Relaxed crystal structures

ZrFe3 (Pm-3m), relaxed in r2SCAN:
{"group": "Pm-3m", "cell": {"a": 3.831}, "sites": [["Zr", "1a", 0, 0, 0], ["Fe", "3c", 0, 0.5, 0.5]]}
